Relaxed structures from a DFT study of these cases:
- bulk tetragonal (P42/nmc) ZrO2; clamped to the polar phase's lattice in its (100) plane, pseudocubic indices, fourfold axis in the plane along the polar phase's long axis
- bulk bcc W; stress-free
- a shorted capacitor of tetragonal (P42/nmc) ZrO2 (100) between W(110) electrodes; 8 cation planes thick, clamped to the polar phase's lattice, pseudocubic indices, fourfold axis in the plane along the polar phase's long axis, bcc W strained to fit the film, abrupt single-domain model

They can include metastable forms, forms that only their symmetry keeps from distorting, and reference structures, such as a clean host or a free molecule. Many lattices were held, and may come from another functional. Learned potentials proposed many of the starting structures, and made any amorphous part.

A periodic stack of film and electrode (96 O, 55 W and 48 Zr atoms), relaxed in r2SCAN+rVV10 with its third lattice vector free:
199
Lattice="5.2694 0 0 0 15.1772 0 0.3304 -6.2187 31.684" pbc="T T T"
Zr 5.084 5.027 -0.002
Zr 2.716 12.653 0.01
Zr 2.695 7.653 0.099
Zr 0.113 10.022 0.059
O 3.731 1.162 1.018
O 1.541 14.027 1.044
O 1.122 6.417 1.072
O 3.883 11.278 1.111
O 1.237 11.478 1.088
O 4.188 13.818 1.088
O 1.091 1.384 1.207
O 3.985 3.666 1.265
O 1.348 3.899 1.314
O 4.187 8.751 1.33
O 3.75 6.238 1.381
O 1.553 8.959 1.367
Zr 2.626 0.058 2.393
Zr 0.055 12.634 2.389
Zr 5.239 2.569 2.462
Zr 2.571 5.001 2.48
Zr 0.055 7.506 2.507
Zr 2.753 10.163 2.495
O 1.577 1.238 3.732
O 4.18 1.264 3.663
O 1.573 6.292 3.735
O 1.622 11.389 3.69
O 4.287 11.419 3.699
O 1.028 13.919 3.65
O 3.655 13.926 3.653
O 0.98 3.739 3.842
O 3.632 3.847 3.816
O 4.23 6.423 3.888
O 1.001 8.775 3.868
O 3.629 8.954 3.877
Zr 5.246 0.006 4.938
Zr 2.57 2.534 5.022
Zr 2.601 7.586 5.033
Zr 5.25 10.095 5.031
Zr 2.646 12.676 4.966
Zr 5.214 5.062 5.063
O 3.639 1.249 6.232
O 0.989 1.266 6.246
O 1.586 13.927 6.216
O 4.225 13.903 6.219
O 1.562 3.778 6.339
O 4.185 3.801 6.33
O 1.015 6.323 6.301
O 1.037 11.389 6.265
O 3.656 11.393 6.254
O 3.64 6.344 6.356
O 1.592 8.837 6.37
O 4.23 8.886 6.367
Zr 2.607 0.002 7.516
Zr 5.249 2.522 7.548
Zr 5.251 12.643 7.51
Zr 2.609 5.058 7.575
Zr 5.26 7.587 7.584
Zr 2.641 10.132 7.557
O 1.005 -1.264 8.783
O 3.635 -1.268 8.791
O 1.565 1.264 8.78
O 4.194 1.251 8.779
O 1.569 6.314 8.842
O 1.576 11.376 8.828
O 4.224 11.395 8.81
O 0.994 3.774 8.858
O 3.638 3.805 8.856
O 4.202 6.345 8.864
O 1.007 8.825 8.909
O 3.64 8.891 8.896
Zr 5.226 -0.007 10.06
Zr 2.578 2.528 10.075
Zr 5.232 5.062 10.101
Zr 2.598 7.59 10.108
Zr 5.234 10.128 10.104
Zr 2.608 12.652 10.078
O 0.993 1.259 11.316
O 3.629 1.257 11.303
O 1.569 -1.275 11.351
O 4.209 -1.261 11.359
O 1.571 3.772 11.393
O 4.203 3.811 11.386
O 1.019 6.316 11.358
O 3.661 6.345 11.378
O 1.025 11.367 11.381
O 3.647 11.396 11.36
O 1.606 8.82 11.459
O 4.238 8.896 11.452
Zr 2.606 0.023 12.611
Zr 5.249 2.519 12.62
Zr 2.638 5.055 12.614
Zr 5.29 7.582 12.65
Zr 5.252 12.642 12.617
Zr 2.655 10.124 12.665
O 4.203 1.188 13.785
O 1.564 1.317 13.827
O 1.587 6.349 13.845
O 0.989 -1.258 13.915
O 3.611 -1.285 13.923
O 0.986 3.805 13.941
O 3.625 3.767 13.912
O 4.209 6.302 13.885
O 1.575 11.386 13.925
O 4.227 11.363 13.888
O 1.023 8.828 14.014
O 3.666 8.884 14.025
Zr 5.145 -0.023 15.137
Zr 2.579 -2.524 15.188
Zr 2.494 2.596 15.172
Zr 5.233 5.073 15.193
Zr 2.604 7.548 15.17
Zr 5.237 10.119 15.21
O 1.039 1.148 16.34
O 3.684 1.386 16.31
O 1.221 6.198 16.344
O 3.858 6.478 16.41
O 3.78 11.518 16.41
O 1.44 -1.381 16.515
O 4.09 3.897 16.473
O 1.16 11.226 16.495
O 4.072 -1.136 16.552
O 1.441 3.701 16.581
O 1.635 8.704 16.622
O 4.264 9.024 16.701
Zr 5.276 -2.532 17.629
Zr 2.516 0.106 17.581
Zr 5.14 2.463 17.625
Zr 2.741 5.101 17.64
Zr 5.401 7.486 17.686
Zr 2.708 10.161 17.653
O 1.658 1.828 18.639
O 4.196 0.832 18.719
O 4.619 5.709 18.671
O 1.918 6.711 18.724
O 4.496 10.942 18.847
O 1.857 -3.07 18.856
W 3.642 -2.748 20.194
W 0.948 -1.513 20.241
W 2.618 2.845 20.21
W 4.867 4.141 20.194
W 3.323 -0.181 20.347
W 0.391 1.212 20.28
W 1.686 8.18 20.261
W 4.057 9.457 20.336
W 1.13 10.793 20.279
W 2.015 5.404 20.421
W 4.506 6.886 20.43
W 5.065 -3.568 22.43
W 4.627 -0.813 22.44
W 1.756 0.59 22.439
W 4.121 1.982 22.402
W 1.203 3.315 22.447
W 2.637 10.231 22.422
W 2.202 -2.204 22.456
W 3.593 4.721 22.484
W 0.685 6.094 22.521
W 3.065 7.475 22.519
W 5.485 8.858 22.504
W 3.642 -2.885 24.618
W 0.777 -1.497 24.629
W 3.165 -0.109 24.648
W 1.221 -4.268 24.662
W 0.267 1.257 24.659
W 2.656 2.648 24.662
W 5.023 4.006 24.683
W 2.128 5.402 24.696
W 4.517 6.793 24.71
W 1.652 8.172 24.689
W 4.064 9.537 24.66
W 5.078 -3.593 26.807
W 2.221 -2.198 26.805
W 4.608 -0.802 26.844
W 2.647 -4.963 26.864
W 1.752 0.587 26.87
W 4.107 1.928 26.949
W 1.177 3.323 26.89
W 3.558 4.718 26.878
W 0.689 6.106 26.867
W 3.08 7.501 26.895
W 5.489 8.868 26.909
W 3.675 -2.926 28.875
W 0.919 -1.534 28.887
W 2.566 2.746 29.043
W 4.891 4.191 28.997
W 1.613 8.124 29.039
W 4.005 -5.579 29.122
W 1.16 -4.258 29.071
W 3.319 -0.279 29.121
W 0.415 1.133 29.084
W 1.988 5.517 29.069
W 4.511 6.784 29.108
O 2.138 -5.566 30.522
O 1.002 -2.82 30.647
O 3.987 3.138 30.597
O 3.534 -1.855 30.697
O 4.53 0.518 30.688
O 1.336 2.143 30.688
Zr 5.597 -6.189 31.635
Zr 2.824 -3.635 31.623
